Relaxed crystal structures

YIn2Se4 (R-3m), relaxed in rev-vdW-DF2:
{"group": "R-3m", "cell": {"a": 4.191, "c": 40.836}, "sites": [["Y", "3a", 0, 0, 0], ["In", "6c", 0, 0, 0.2292], ["Se", "6c", 0, 0, 0.1328], ["Se", "6c", 0, 0, 0.2957]]}

ScIn2Te4 (R-3m), relaxed in rev-vdW-DF2:
{"group": "R-3m", "cell": {"a": 4.336, "c": 44.089}, "sites": [["Sc", "3a", 0, 0, 0], ["In", "6c", 0, 0, 0.2326], ["Te", "6c", 0, 0, 0.1328], ["Te", "6c", 0, 0, 0.2982]]}

YIn2Te4 (R-3m), relaxed in rev-vdW-DF2:
{"group": "R-3m", "cell": {"a": 4.44, "c": 44.476}, "sites": [["Y", "3a", 0, 0, 0], ["In", "6c", 0, 0, 0.2297], ["Te", "6c", 0, 0, 0.1342], ["Te", "6c", 0, 0, 0.2954]]}

ScIn2S4 (R-3m), relaxed in rev-vdW-DF2:
{"group": "R-3m", "cell": {"a": 3.885, "c": 38.889}, "sites": [["Sc", "3a", 0, 0, 0], ["In", "6c", 0, 0, 0.2336], ["S", "6c", 0, 0, 0.1296], ["S", "6c", 0, 0, 0.2984]]}

LaIn2Se4 (R-3m), relaxed in rev-vdW-DF2:
{"group": "R-3m", "cell": {"a": 4.453, "c": 39.395}, "sites": [["La", "3a", 0, 0, 0], ["In", "6c", 0, 0, 0.2248], ["Se", "6c", 0, 0, 0.1296], ["Se", "6c", 0, 0, 0.2937]]}

LaIn2Te4 (R-3m), relaxed in rev-vdW-DF2:
{"group": "R-3m", "cell": {"a": 4.563, "c": 44.537}, "sites": [["La", "3a", 0, 0, 0], ["In", "6c", 0, 0, 0.2273], ["Te", "6c", 0, 0, 0.1343], ["Te", "6c", 0, 0, 0.2925]]}
